Relaxed structures: amorphous SiO2/HfO2 with an oxide layer of 75% Ac and 25% Be

Each slab has the added oxide between SiO2 below and HfO2 above. Learned potentials melted, quenched and relaxed it. DFT then relaxed only its middle, for up to 12 steps.

A slab (Ac6Be2Hf24O107Si24), relaxed in r2SCAN:
163
Lattice="10.5 0 0 0 10.5 0 0 0 29" pbc="T T F"
O 7.549 8.555 5.138
O 9.002 6.321 5.319
O 10.416 8.448 5.274
O 5.518 10.246 5.482
O 6.22 2.295 5.669
Si 8.935 7.883 5.679
O 3.552 1.296 5.779
O 8.865 1.651 5.862
O 2.024 6.709 5.931
O 2.268 9.375 5.891
O 0.997 1.225 6.008
O 8.237 4.099 6.129
O 0.493 4.634 6.077
Si 5.123 1.172 6.159
Si 1.264 8.144 6.178
Si 6.49 9.203 6.216
Si 9.44 5.14 6.347
Si 2.34 0.419 6.413
Si 7.66 2.62 6.381
Si 10.136 1.412 6.832
Si 1.809 5.321 6.798
O 3.163 4.462 7.1
O 5.609 8.139 7.072
O 8.773 8.165 7.287
O 7.305 10.165 7.265
O 9.89 0.076 7.711
O 0.75 8.021 7.727
O 5.156 1.197 7.797
O 9.471 5.821 7.825
O 10.246 2.674 7.861
O 2.434 0.303 8.023
O 7.465 2.416 7.985
Si 8.641 9.618 7.989
O 1.423 5.681 8.351
O 5.323 3.706 8.497
Si 4.047 4.688 8.492
O 4.529 6.225 8.503
Si 0.167 6.698 8.523
Si 5.025 7.752 8.548
Si 6.013 2.256 8.694
O 3.753 8.69 8.964
Si 2.912 9.986 9.353
Si 10.168 2.873 9.517
O 8.532 9.479 9.581
O 6.175 7.731 9.652
O 3.303 4.382 9.872
O 1.209 2.805 10.02
O 9.61 4.341 10.064
O 10.331 6.897 10.064
O 3.887 0.454 10.205
O 9.213 1.854 10.328
O 5.978 1.955 10.266
O 1.796 9.473 10.428
Si 2.189 3.792 10.857
Si 10.255 5.523 10.938
Be 6.649 7.101 10.928
Si 5.259 0.685 10.972
Si 7.878 9.501 11.041
O 6.331 10.017 11.019
O 1.244 5.064 11.423
O 7.764 8.037 11.708
O 6.387 5.952 11.929
Si 8.895 1.715 11.963
Si 1.862 9.043 12.007
O 8.66 0.017 12.062
O 2.878 3.216 12.146
O 9.517 6.071 12.287
O 0.33 8.575 12.41
O 4.872 0.981 12.519
O 7.489 2.246 12.541
O 2.787 7.794 12.46
O 10.137 2.196 12.846
O 2.361 10.382 12.82
Ac 5.286 3.781 13.058
Be 2.439 6.403 13.094
Si 10.3 7.262 13.174
Hf 7.322 6.776 13.51
Si 3.615 0.596 13.557
O 3.506 5.601 13.807
O 1.008 6.454 13.906
Ac 1.204 3.357 14.248
O 6.226 8.186 14.208
Ac 7.04 0.184 14.288
O 3.402 2.018 14.28
O 9.221 7.525 14.346
O 6.418 5.428 14.632
O 4.301 10.119 14.659
O 6.188 2.294 15.194
Ac 4.07 7.514 15.206
O 9.435 4.858 15.437
Hf 10.431 6.426 15.951
O 1.525 1.721 16.052
O 1.468 5.039 16.292
O 1.607 8.003 16.285
O 7.674 9.693 16.364
Ac 4.294 1.466 16.517
Ac 7.253 4.383 16.59
O 8.462 6.888 17.253
O 5.44 6.902 17.447
Hf 6.942 8.44 17.571
O 5.262 9.79 17.648
O 5.217 3.401 17.661
O 10.435 10.156 17.836
Hf 1.062 1.4 17.865
O 10.358 3.125 17.871
O 0.388 6.571 18.039
Hf 1.377 8.621 18.13
Hf 1.379 4.609 18.213
O 2.539 10.466 18.275
O 2.487 2.799 18.491
O 8.23 4.829 19.035
O 3.111 5.22 18.983
O 3.068 8.105 19.079
O 8.142 1.434 19.155
Hf 9.245 6.634 19.232
O 8.117 8.546 19.223
Hf 4.526 6.647 19.279
Hf 4.246 9.946 19.332
Hf 4.281 3.372 19.352
Hf 9.214 10.271 19.442
Hf 9.178 3.114 19.492
O 4.866 1.388 19.712
O 0.126 8.415 19.834
O 0.136 1.386 19.895
O 0.157 4.851 19.89
O 5.479 4.952 19.935
O 5.507 8.377 19.892
O 4.203 3.155 21.518
O 9.455 3.159 21.508
O 4.205 6.652 21.517
O 9.456 6.651 21.508
O 4.208 10.152 21.516
O 9.459 10.151 21.508
O 1.483 3.147 21.71
O 6.73 3.151 21.713
O 1.483 6.647 21.712
O 6.732 6.65 21.713
O 1.486 10.148 21.707
O 6.733 10.15 21.709
Hf 0.373 1.396 21.992
Hf 5.62 1.399 22.002
Hf 0.37 4.897 21.995
Hf 5.618 4.901 22.003
Hf 0.373 8.396 21.993
Hf 5.621 8.4 22.001
Hf 2.954 3.146 23.102
Hf 8.208 3.15 23.096
Hf 2.955 6.646 23.102
Hf 8.209 6.648 23.097
Hf 2.955 10.146 23.099
Hf 8.209 10.148 23.093
O 1.809 1.395 23.523
O 4.251 1.4 23.473
O 7.064 1.399 23.523
O 9.503 1.402 23.462
O 1.808 4.895 23.525
O 4.249 4.901 23.476
O 7.061 4.9 23.526
O 9.502 4.902 23.469
O 1.809 8.398 23.523
O 4.251 8.399 23.473
O 7.063 8.401 23.524
O 9.503 8.399 23.464

A slab (Ac6Be2Hf24O107Si24), relaxed in r2SCAN:
163
Lattice="10.5 0 0 0 10.5 0 0 0 29" pbc="T T F"
O 5.884 4.93 5.136
O 6.747 2.186 5.222
O 7.482 9.965 5.288
O 4.007 6.961 5.42
O 6.456 7.503 5.434
O 4.28 2.982 5.585
O 2.08 8.963 5.628
O 2.395 1.121 5.704
Si 5.82 3.424 5.791
O 1.711 3.65 5.788
O 1.597 6.34 5.757
Si 5.43 6.338 5.863
Si 7.099 0.85 6.088
Si 2.645 7.499 6.11
O 8.898 7.745 6.146
Si 7.484 8.54 6.1
Si 2.865 2.581 6.225
O 9.919 5.189 6.207
Si 1.023 4.974 6.399
Si 1.762 10.338 6.458
O 0.201 0.15 6.788
O 5.765 0.5 6.988
Si 9.241 6.435 7.037
O 8.332 1.097 7.108
O 6.34 3.605 7.332
O 5.428 6.012 7.478
O 7.07 8.876 7.648
O 7.943 5.783 7.728
O 2.886 7.628 7.714
O 3.097 2.569 7.824
Si 9.657 0.679 7.918
O 2.472 10.2 7.902
O 1.308 4.886 8.001
Si 6.574 5.019 8.115
O 10.321 6.966 8.158
Si 6.027 9.979 8.238
Si 3.154 8.936 8.636
O 10.076 2.051 8.713
O 4.735 9.194 8.766
Si 0.48 5.768 9.056
O 9.39 10.108 9.11
O 6.659 0.43 9.344
Si 3.127 2.608 9.454
O 9.968 4.615 9.595
O 6.546 4.786 9.699
Si 0.061 3.097 9.841
O 1.675 3.08 9.959
O 4.262 3.654 9.961
O 2.424 8.77 10.057
O 1.394 6.299 10.237
O 3.51 1.236 10.267
Si 5.657 3.909 10.732
Si 9.283 9.835 10.728
Si 6.674 0.863 10.863
O 6.465 2.492 11.078
O 8.756 8.433 11.198
O 0.334 10.082 11.276
O 8.188 0.503 11.4
O 10.065 2.854 11.361
Si 1.707 9.221 11.434
O 5.465 0.133 11.655
Si 3.911 0.759 11.806
Si 1.69 6.304 11.816
O 5.497 4.742 12.103
O 3.241 6.043 12.073
O 2.83 10.085 12.226
O 1.327 7.848 12.291
Si 9.985 4.055 12.495
O 8.551 4.754 12.455
O 0.752 5.148 12.501
Si 4.619 5.887 12.926
O 4.002 1.805 12.985
O 5.536 7.228 13.084
Ac 8.18 7.094 13.19
Ac 7.734 2.307 13.657
O 10.004 3.169 13.857
Be 4.924 8.283 14.197
O 4.276 5.28 14.389
O 3.533 7.845 14.595
O 10.035 6.427 14.938
O 5.768 9.445 14.862
O 7.254 5.987 15.239
O 8.582 8.496 15.206
O 6.206 3.064 15.343
O 8.159 0.88 15.44
Ac 4.29 1.232 15.359
Be 3.596 6.534 15.432
Ac 1.242 8.373 15.511
Ac 0.859 4.386 15.553
Hf 5.775 4.982 15.913
O 2.195 6.251 16.12
Hf 7.278 9.64 16.128
O 2.812 2.858 16.213
O 2.877 10.073 16.314
Hf 8.809 6.662 16.584
O 4.527 6.309 16.716
O 9.367 4.737 17.002
O 10.225 7.818 17.371
Ac 8.02 2.664 17.482
O 7.203 8.019 17.536
O 6.605 0.569 17.588
O 6.579 4.601 17.703
O 1.39 1.034 18
O 1.455 4.49 17.979
O 2.153 8.049 18.127
Hf 2.635 2.743 18.216
Hf 2.968 6.106 18.179
Hf 2.899 9.961 18.296
O 4.039 1.301 18.487
O 3.953 4.206 18.675
O 4.695 9.387 18.993
O 9.675 2.712 19.263
O 4.628 6.549 19.305
Hf 6.165 7.943 19.332
Hf 0.32 7.994 19.334
O 9.771 9.747 19.307
Hf 5.783 0.707 19.411
Hf 0.173 4.592 19.548
Hf 5.706 4.708 19.51
O 9.723 6.29 19.479
Hf 0.21 0.935 19.599
O 6.568 2.674 19.71
O 1.751 6.148 19.93
O 1.673 2.743 20.026
O 7.024 6.198 19.997
O 7 9.707 20.018
O 1.739 9.828 19.991
O 0.536 0.981 21.606
O 5.787 0.978 21.608
O 0.532 4.468 21.617
O 5.783 4.468 21.61
O 0.534 7.967 21.606
O 5.785 7.968 21.604
O 3.06 0.971 21.797
O 8.31 0.975 21.805
O 3.057 4.467 21.81
O 8.308 4.471 21.814
O 3.056 7.965 21.795
O 8.308 7.973 21.802
Hf 1.941 2.718 22.096
Hf 7.192 2.722 22.098
Hf 1.94 6.215 22.096
Hf 7.192 6.221 22.093
Hf 1.945 9.719 22.083
Hf 7.195 9.723 22.092
Hf 4.526 0.968 23.188
Hf 9.78 0.972 23.191
Hf 4.528 4.466 23.193
Hf 9.776 4.47 23.2
Hf 4.525 7.965 23.183
Hf 9.777 7.971 23.188
O 0.568 2.718 23.57
O 3.377 2.714 23.622
O 5.816 2.72 23.567
O 8.629 2.721 23.627
O 0.567 6.223 23.567
O 3.378 6.221 23.619
O 5.816 6.22 23.56
O 8.627 6.226 23.621
O 0.568 9.723 23.551
O 3.378 9.716 23.609
O 5.816 9.719 23.555
O 8.629 9.722 23.619

A slab (Ac6Be2Hf24O107Si24), relaxed in r2SCAN:
163
Lattice="10.5 0 0 0 10.5 0 0 0 29" pbc="T T F"
O 0.84 8.941 5.06
O 9.098 7.178 5.302
O 3.725 9.862 5.323
O 5.346 7.885 5.379
O 6.382 10.398 5.513
O 1.665 0.791 5.626
O 8.989 4.465 5.564
O 8.192 1.866 5.719
O 2.261 3.598 5.791
O 4.191 5.452 5.755
O 6.791 5.821 5.779
Si 9.937 8.491 5.839
Si 2.143 9.735 5.764
Si 5.168 9.394 5.947
O 8.937 9.77 5.928
Si 8.383 5.905 6.049
Si 7.77 0.373 6.227
Si 5.375 6.476 6.177
Si 1.586 2.216 6.389
Si 9.028 3.075 6.416
O 0.037 2.566 6.595
Si 2.922 4.879 6.583
O 1.899 6.135 6.822
O 2.336 8.826 7.125
O 10.449 7.977 7.293
Si 1.474 7.513 7.601
O 5.347 9.317 7.575
O 8.534 5.994 7.674
O 7.542 0.557 7.823
O 2.355 1.893 7.775
O 5.153 6.781 7.774
O 8.458 3.424 7.914
O 3.437 4.273 8.014
Si 5.214 8.133 8.69
Si 2.932 2.97 8.829
Si 8.52 4.809 8.784
O 1.589 7.279 9.205
Si 7.103 0.663 9.368
O 5.54 0.208 9.618
O 4.12 2.284 9.647
O 6.582 8.055 9.569
O 9.831 4.59 9.708
O 3.988 8.073 9.707
O 7.3 5.097 9.796
O 1.918 3.498 9.981
O 8.06 10.112 10.079
O 7.193 2.047 10.253
Si 2.747 7.277 10.321
Si 4.452 0.972 10.53
Si 7.355 8.818 10.809
O 3.124 0.108 10.858
O 3.023 5.787 10.873
O 0.599 9.714 11.222
Si 9.861 4.177 11.269
Si 2.244 4.399 11.295
Si 7.103 5.173 11.424
O 8.782 8.205 11.398
O 9.909 2.592 11.645
Si 6.548 2.366 11.738
O 2.515 8.131 11.717
O 6.145 3.913 11.803
O 0.731 4.896 11.792
Si 2.102 9.765 11.824
O 5.163 1.5 11.913
O 6.347 9.287 11.939
O 6.5 6.476 12.037
O 8.616 4.851 12.051
Si 9.818 9.22 12.141
O 9.165 0.122 12.63
O 2.885 3.72 12.554
Si 9.223 1.707 12.859
O 7.637 2.125 12.929
Ac 5.025 7.854 13.239
O 2.271 10.249 13.328
O 10.339 8.521 13.492
Ac 1.137 6.474 13.873
O 10.009 1.987 14.244
Ac 2.781 2.006 14.255
O 3.28 6.956 14.665
O 5.58 9.062 15.224
O 4.888 1.69 15.476
O 10.498 5.214 15.584
Ac 10.471 9.96 15.671
O 6.562 4.2 15.829
Ac 8.858 3.524 15.911
O 0.806 7.714 15.941
O 3.123 3.81 16.038
Hf 5.845 0.099 16.288
O 7.851 0.783 16.319
O 1.931 0.878 16.25
Be 0.231 6.382 16.642
Hf 5.074 3.396 16.651
Ac 3.104 7.744 16.899
O 4.222 10.003 17.562
O 9.621 6.605 17.734
O 0.659 2.845 17.826
Hf 2.251 4.075 17.842
O 1.508 5.942 17.799
O 5.968 1.976 17.909
O 1.425 9.507 17.974
O 6.699 9.508 18.025
O 9.243 9.522 17.957
Hf 2.604 0.66 18.155
O 4.409 4.93 18.161
Hf 7.956 0.831 18.377
O 8.434 2.875 18.355
O 7.21 5.858 18.376
O 3.494 2.561 18.465
Hf 8.176 7.79 18.482
Be 7.884 4.376 19.062
O 4.4 7.633 19.053
Hf 5.561 5.977 19.458
Hf 0.263 6.172 19.489
Hf 5.264 9.383 19.483
O 9.533 0.865 19.619
Hf 10.245 2.799 19.618
Hf 0.203 9.532 19.553
Hf 5.111 2.232 19.739
O 9.35 4.627 19.689
O 4.147 0.526 19.821
O 1.482 0.751 19.915
O 1.412 4.281 19.909
O 9.458 7.808 19.934
O 6.66 0.774 19.995
O 6.474 4.079 19.965
O 1.426 7.784 19.999
O 6.697 7.805 19.989
O 3.132 2.502 21.603
O 8.381 2.514 21.594
O 3.134 6.008 21.601
O 8.384 6 21.594
O 3.13 9.505 21.602
O 8.378 9.501 21.593
O 0.607 2.507 21.788
O 5.854 2.507 21.789
O 0.609 6.008 21.793
O 5.857 6.005 21.787
O 0.604 9.507 21.788
O 5.853 9.507 21.79
Hf 1.724 0.756 22.084
Hf 6.97 0.756 22.077
Hf 1.726 4.256 22.085
Hf 6.977 4.256 22.08
Hf 1.726 7.757 22.086
Hf 6.973 7.756 22.076
Hf 4.392 2.504 23.184
Hf 9.639 2.506 23.178
Hf 4.394 6.004 23.183
Hf 9.639 6.004 23.18
Hf 4.388 9.504 23.185
Hf 9.637 9.504 23.177
O 8.347 0.757 23.542
O 8.348 7.753 23.546
O 0.287 0.756 23.606
O 3.097 0.755 23.556
O 5.54 0.756 23.609
O 0.291 4.254 23.608
O 3.103 4.258 23.555
O 5.544 4.255 23.607
O 8.35 4.258 23.555
O 0.289 7.757 23.61
O 3.1 7.758 23.558
O 5.543 7.754 23.606

A slab (Ac6Be2Hf24O107Si24), relaxed in r2SCAN:
163
Lattice="10.5 0 0 0 10.5 0 0 0 30" pbc="T T F"
O 9.739 0.756 5.498
O 1.187 9.284 5.627
O 9.006 8.667 5.825
O 8.738 3.546 5.925
O 8.251 6.157 5.909
Si 10.173 9.781 6.084
O 3.973 8.956 6.227
O 6.047 0.08 6.343
O 2.245 6.961 6.284
Si 9.345 2.083 6.408
O 5.645 2.652 6.434
O 3.972 4.904 6.434
O 6.487 8.022 6.496
Si 2.411 8.58 6.499
Si 8.047 7.609 6.623
Si 8.325 4.835 6.846
Si 5.438 9.182 6.902
O 3.032 2.526 6.952
Si 6.451 1.424 7.146
O 0.265 2.458 7.074
Si 4.377 3.445 7.066
Si 2.793 5.747 7.213
O 8.058 1.578 7.269
Si 1.647 2.975 7.707
O 1.712 4.614 7.684
O 6.914 4.845 7.693
O 10.213 9.863 7.705
O 9.506 5.06 7.959
O 2.159 9.079 8.035
O 8.411 7.379 8.232
O 3.34 6.514 8.525
O 5.422 9.258 8.545
O 4.755 3.789 8.626
O 0.404 7.352 8.628
Si 0.667 8.96 8.649
O 5.941 1.275 8.679
Si 9.608 6.411 8.857
O 1.731 2.239 9.136
Si 6.05 4.673 9.074
Si 6.128 10.387 9.482
O 5.454 6.033 9.701
O 7.743 10.317 9.841
Si 3.93 6.462 10.025
O 0.644 9.48 10.146
O 9.743 1.828 10.218
O 7.184 4.26 10.171
O 9.394 5.882 10.36
Si 0.823 2.253 10.508
Si 8.605 0.837 10.825
O 5.31 0.029 10.91
O 3.215 5.254 10.872
O 3.837 7.779 10.936
O 1.094 3.736 11.11
Si 8.051 5.316 11.121
O 7.354 1.664 11.545
O 7.233 6.584 11.574
O 1.34 1.321 11.722
Ac 2.229 9.472 11.751
Si 2.312 4.438 11.908
O 9.229 0.014 12.093
Si 6.127 0.78 12.131
O 8.443 4.43 12.461
O 3.319 3.497 12.824
O 6.78 9.991 12.937
O 5.107 1.645 12.998
O 1.536 5.344 13.003
Ac 5.783 7.524 13.054
Be 0.652 1.44 13.179
O 5.905 4.229 13.151
Si 4.742 3.162 13.541
O 1.237 7.882 13.523
Si 8.382 10.133 13.463
Si 7.428 4.584 13.729
O 10.281 2.517 13.837
O 1.165 0.199 13.938
O 3.638 6.836 13.923
Si 2.064 6.537 13.973
O 8.976 8.788 14.078
Be 8.843 2.238 14.254
O 7.423 6.052 14.324
O 8.295 0.861 14.474
O 7.847 3.41 14.856
Hf 0.594 9.194 14.987
O 4.721 3.093 15.153
O 1.741 6.069 15.494
O 5.736 8.134 15.498
Ac 0.313 4.088 15.749
O 2.276 9.097 16.01
Ac 7.928 7.637 16.183
O 9.825 9.54 16.465
Hf 6.208 3.085 16.56
Ac 3.824 7.248 16.589
O 6.193 5.178 16.694
O 0.445 1.782 16.798
O 9.542 5.841 16.761
O 5.355 1.3 17.043
Ac 2.839 0.666 17.156
Hf 9.761 0.579 17.786
O 7.805 1.706 17.893
O 5.037 3.634 18.212
O 0.748 4.319 18.3
O 4.58 9.635 18.27
O 7.942 9.576 18.278
Hf 6.304 0.284 18.512
O 8.032 4.18 18.456
O 0.943 10.207 18.499
Hf 6.253 5.368 18.674
Hf 9.634 5.553 18.709
O 5.002 6.848 18.9
O 7.767 6.751 18.859
O 2.553 7.703 18.962
O 2.744 1.986 19.279
O 10.104 7.319 19.54
O 9.874 1.871 19.573
Hf 1.087 8.751 19.825
Hf 8.075 2.793 19.86
Hf 1.085 3.125 19.852
Hf 8.211 8.434 19.93
Hf 4.277 8.452 19.861
O 6.158 1.679 19.961
Hf 4.392 2.966 19.979
O 6.288 9.343 20.307
O 6.196 4.302 20.433
O 9.715 4.301 20.433
O 2.798 4.224 20.45
O 2.788 9.689 20.513
O 9.693 9.656 20.452
O 4.521 8.37 22.048
O 0.986 3.118 22.052
O 4.511 3.119 22.055
O 7.999 3.116 22.058
O 1.001 8.369 22.05
O 8.011 8.367 22.053
O 1.002 0.396 22.243
O 4.506 0.398 22.241
O 8.005 0.398 22.25
O 1.003 5.644 22.25
O 4.509 5.645 22.251
O 8.005 5.647 22.256
Hf 2.753 4.538 22.535
Hf 6.256 4.532 22.544
Hf 9.751 4.532 22.541
Hf 2.755 9.787 22.528
Hf 6.257 9.783 22.532
Hf 9.752 9.782 22.534
Hf 0.998 1.869 23.635
Hf 4.503 1.868 23.636
Hf 8.001 1.869 23.643
Hf 1.007 7.121 23.636
Hf 4.512 7.123 23.636
Hf 8.009 7.123 23.643
O 2.745 3.168 24.002
O 6.25 3.166 24.021
O 9.744 3.166 24.019
O 2.762 8.421 23.999
O 6.262 8.419 24.011
O 9.757 8.418 24.013
O 2.752 0.728 24.053
O 6.248 0.723 24.059
O 9.753 0.723 24.061
O 2.758 5.981 24.059
O 6.256 5.978 24.067
O 9.76 5.976 24.065

A slab (Ac6Be2Hf24O107Si24), relaxed in r2SCAN:
163
Lattice="10.5 0 0 0 10.5 0 0 0 29" pbc="T T F"
O 8.508 2.124 5.24
O 0.157 7.94 5.208
O 2.84 7.321 5.29
O 8 7.351 5.251
O 0.565 1.267 5.395
O 2.162 9.77 5.404
O 5.884 2.443 5.48
O 5.411 6.386 5.455
O 3.276 1.653 5.611
O 7.429 4.682 5.609
O 9.048 9.944 5.606
Si 1.643 8.293 5.787
Si 9.534 1 5.873
Si 7.337 3.072 5.914
Si 6.974 6.236 5.927
Si 9.2 8.319 5.857
Si 1.981 0.748 6.02
Si 3.934 6.487 6.15
Si 4.66 1.943 6.43
O 3.195 5.057 6.375
O 4.979 0.571 7.245
O 1.437 8.235 7.384
O 9.583 1.3 7.477
O 7.467 2.858 7.522
O 4.41 3.12 7.519
O 7.012 6.582 7.528
O 9.196 7.953 7.46
O 4.149 7.168 7.591
O 1.915 0.639 7.665
Si 3.121 4.091 7.663
O 1.792 3.168 7.795
O 7.395 0.229 8.092
Si 8.22 1.629 8.28
Si 5.835 0.018 8.498
Si 8.152 7.243 8.488
Si 1.863 1.843 8.757
O 5.695 8.915 8.769
O 3.628 4.94 8.871
Si 4.41 7.973 8.957
Si 1.688 8.127 9.003
O 3.114 8.896 9.206
O 0.562 1.987 9.714
O 1.891 6.599 9.663
O 5.59 0.892 9.813
O 3.097 2.051 9.76
O 8.518 2.054 9.81
O 8.237 7.202 9.988
O 0.642 8.841 9.994
Si 3.207 5.735 10.16
O 4.383 6.926 10.27
Si 9.832 2.447 10.684
Si 3.211 2.796 11.193
O 9.781 3.991 11.168
O 3.266 4.452 11.189
Si 5.39 0.734 11.439
Si 0.829 9.115 11.608
O 4.594 9.839 11.601
O 1.608 0.04 11.79
O 4.522 2.131 11.877
O 9.997 1.562 12.064
O 1.951 2.56 12.165
O 6.733 0.78 12.275
O 1.971 8.09 12.279
O 8.599 6.082 12.426
Si 9.773 4.977 12.508
O 0.735 5.713 12.495
O 6.195 7.237 12.518
Hf 4.43 8.054 12.501
O 10.033 9.058 12.482
Si 1.03 1.304 12.633
O 3.353 6.255 13.028
Si 1.79 6.693 13.223
Si 7.345 6.489 13.389
Ac 8.242 10.109 13.624
O 9.511 4.168 13.876
O 6.751 5.079 14.018
O 1.114 1.041 14.209
O 4.282 8.796 14.21
Ac 4.215 4.05 14.28
O 7.758 7.574 14.533
O 1.969 3.569 14.829
O 1.448 7.029 14.752
Hf 7.856 3.514 14.9
O 8.85 1.718 15.057
O 6.059 2.574 15.177
Ac 2.307 9.547 15.223
Be 1.906 2.105 15.329
O 3.428 1.376 15.531
O 6.955 10.339 15.775
Hf 5.309 0.917 16.192
O 3.662 5.031 16.331
O 10.082 9.582 16.278
Ac 1.198 5.039 16.42
Hf 9.745 1.051 16.669
O 0.962 2.011 16.732
O 7.976 4.256 16.66
Ac 7.04 8.2 16.771
O 4.576 9.552 16.857
O 2.005 9.703 17.709
Be 3.894 4.722 17.789
O 9.143 7.41 17.947
O 5.614 1.781 17.963
O 8.533 1.988 17.986
O 1.854 7.235 18.072
O 5.264 7.282 18.123
Hf 0.233 8.709 18.109
Hf 6.974 3.504 18.262
Hf 3.645 8.594 18.377
O 5.246 4.589 18.505
O 10.134 0.018 18.744
O 2.594 4.634 18.651
Ac 1.99 1.511 19.118
O 7.502 5.172 19.304
O 0.054 5.296 19.333
O 3.978 10.155 19.515
O 7.184 10.486 19.595
Hf 5.662 6.233 19.75
Hf 8.992 6.459 19.725
Hf 8.813 1.138 19.821
Hf 1.812 6.036 19.786
Hf 5.456 0.945 19.894
O 0.034 2.337 20.148
O 7.161 2.558 20.104
O 3.69 7.21 20.091
O 7.18 7.536 20.123
O 0.196 7.853 20.069
O 3.92 2.377 20.154
O 1.958 4.329 21.703
O 5.455 4.336 21.701
O 8.956 4.33 21.699
O 1.958 9.577 21.703
O 5.456 9.585 21.699
O 8.953 9.581 21.7
O 1.955 1.8 21.895
O 5.455 1.808 21.893
O 8.957 1.803 21.895
O 1.955 7.05 21.897
O 5.455 7.058 21.9
O 8.956 7.053 21.89
Hf 0.207 2.917 22.185
Hf 3.705 2.921 22.184
Hf 7.206 2.921 22.182
Hf 0.206 8.166 22.182
Hf 3.704 8.169 22.187
Hf 7.206 8.171 22.183
Hf 1.955 0.331 23.287
Hf 5.455 0.334 23.283
Hf 8.954 0.332 23.285
Hf 1.955 5.58 23.288
Hf 5.455 5.584 23.288
Hf 8.955 5.583 23.282
O 0.205 1.478 23.714
O 3.705 1.48 23.711
O 7.204 1.482 23.708
O 0.205 4.287 23.656
O 3.706 4.288 23.659
O 7.206 4.289 23.656
O 0.203 6.729 23.711
O 3.703 6.73 23.715
O 7.208 6.731 23.71
O 0.204 9.537 23.653
O 3.707 9.538 23.66
O 7.206 9.539 23.658

A slab (Ac6Be2Hf24O107Si24), relaxed in r2SCAN:
163
Lattice="10.5 0 0 0 10.5 0 0 0 30" pbc="T T F"
O 2.934 7.616 5.394
O 2.021 5.082 5.547
O 2.283 10.496 5.762
O 10.009 3.853 5.913
O 4.697 5.555 5.952
Si 3.159 6.142 6.078
O 1.854 2.555 6.167
O 7.084 4.106 6.168
Si 1.091 3.98 6.346
Si 2.674 8.983 6.276
O 6.705 0.15 6.526
Si 2.622 1.268 6.746
O 4.266 1.364 6.733
O 9.384 10.019 6.722
Si 8.585 3.684 6.759
Si 6.032 5.204 6.842
O 4.204 9.258 6.853
Si 5.177 0.056 7.133
O 8.49 2.088 7.103
O 6.965 6.523 7.095
O 1.292 8.655 7.107
Si 8.154 0.487 7.253
O 9.471 7.399 7.326
Si 10.236 8.835 7.518
O 2.877 6.383 7.665
O 1.141 4.42 7.912
O 8.774 4.814 7.939
Si 8.352 6.4 7.958
O 2.164 1.002 8.305
O 5.543 4.683 8.316
Si 2.068 5.465 8.728
O 5.476 10.496 8.695
O 8.065 0.122 8.832
O 6.542 2.323 9.094
O 10.206 9.215 9.099
O 3.995 2.62 9.271
Si 5.406 3.471 9.413
O 1.075 6.585 9.424
O 7.884 6.633 9.449
Si 6.706 0.764 9.516
Si 2.72 1.723 9.672
O 2.864 4.888 10.003
O 1.645 2.686 10.47
Si 9.593 9.104 10.59
O 3.083 0.518 10.704
O 5.611 4.041 10.865
Si 7.441 7.131 10.888
O 8.067 8.635 10.887
Si 1.023 6.735 11.018
O 6.999 0.675 11.102
Si 2.048 4.096 11.194
O 5.853 7.315 11.234
O 10.401 7.865 11.395
O 9.643 10.477 11.434
O 0.852 5.189 11.599
O 2.339 7.345 11.742
O 8.134 6.172 11.966
O 4.934 9.651 12.015
Si 3.642 0.105 12.142
Si 8.355 0.807 12.086
O 8.7 2.332 12.277
O 2.906 3.825 12.508
Si 5.476 8.213 12.546
Ac 7.101 4.021 12.636
O 2.59 9.688 13.033
O 3.919 1.387 13.082
Si 2.62 8.04 13.172
O 7.979 0.133 13.536
O 4.19 7.629 13.475
Si 3.726 2.982 13.643
O 6.666 8.172 13.59
O 5.179 3.513 13.947
Ac 9.088 7.291 13.908
O 1.615 7.668 14.357
O 7.452 5.691 14.741
O 2.774 2.746 14.925
Hf 7.416 10.305 15.391
O 5.56 9.811 15.602
Ac 3.42 0.401 15.651
O 8.049 8.437 15.74
O 8.979 3.38 15.76
Ac 5.567 7.351 15.864
O 10.194 6.619 16.149
O 9.263 0.641 16.218
Be 8.537 2.024 16.21
O 7.029 1.677 16.395
Ac 0.902 3.584 16.392
Hf 7.339 4.571 16.371
O 2.403 5.551 16.448
Hf 1.573 7.302 16.452
O 1.277 1.041 16.626
O 5.446 4.887 16.695
O 3.255 8.566 16.755
O 0.194 9.062 17.021
Si 0.027 0.192 17.197
Hf 9.015 7.843 17.523
O 7.797 6.121 17.584
O 4.493 1.404 17.68
O 7.633 3.574 18.214
O 7.756 9.196 18.18
Hf 6.301 2.102 18.349
Ac 3.764 5.139 18.534
O 2.192 3.185 18.642
O 10.245 4.006 18.641
O 1.885 7.183 18.572
O 10.158 0.587 18.702
O 4.989 7.259 18.724
Hf 3.349 8.675 18.916
O 9.65 6.828 19.131
O 2.314 10.372 19.068
Hf 3.249 1.6 19.244
Hf 8.674 5.027 19.269
Be 7.45 9.902 19.466
O 5.19 3.373 19.57
O 6.891 0.834 19.68
O 4.933 9.496 19.956
Hf 0.768 3.577 20.355
Hf 0.824 6.98 20.405
O 0.183 8.787 20.429
Hf 0.335 0.224 20.581
O 2.152 5.146 20.577
Hf 5.841 7.684 20.555
O 1.782 1.808 20.761
O 7.424 4.685 20.828
O 2.878 8.056 20.79
O 7.322 9.127 20.813
O 4.293 1.477 20.918
O 9.706 1.907 21.012
O 9.98 5.158 20.973
O 4.845 5.837 21.508
Hf 5.741 0.148 21.593
Hf 5.705 3.84 21.582
O 7.21 6.989 22.034
O 6.605 2.133 22.084
O 5.196 8.492 22.273
O 1.669 10.3 22.272
O 1.304 3.656 22.397
O 1.523 6.916 22.412
O 9.68 10.275 22.395
Hf 2.88 1.664 22.534
O 9.565 7.134 22.65
Hf 8.486 1.521 22.686
O 3.928 3.482 22.687
Hf 2.823 5.277 22.711
Hf 8.519 5.344 22.652
Hf 3.111 8.701 22.721
O 9.174 3.44 22.891
O 4.107 0.125 22.959
Hf 8.182 8.643 23.057
O 7.179 10.437 23.055
O 6.61 4.856 23.431
Hf 5.736 6.721 23.51
O 3.741 6.867 23.772
Hf 0.487 10.374 23.985
Hf 0.311 3.489 24.091
Hf 0.426 7.027 24.11
O 1.699 1.706 24.197
O 9.695 1.524 24.379
O 1.692 5.131 24.42
O 9.716 5.314 24.432
O 1.78 8.752 24.351
O 7.012 7.847 24.462
O 9.753 8.784 24.535
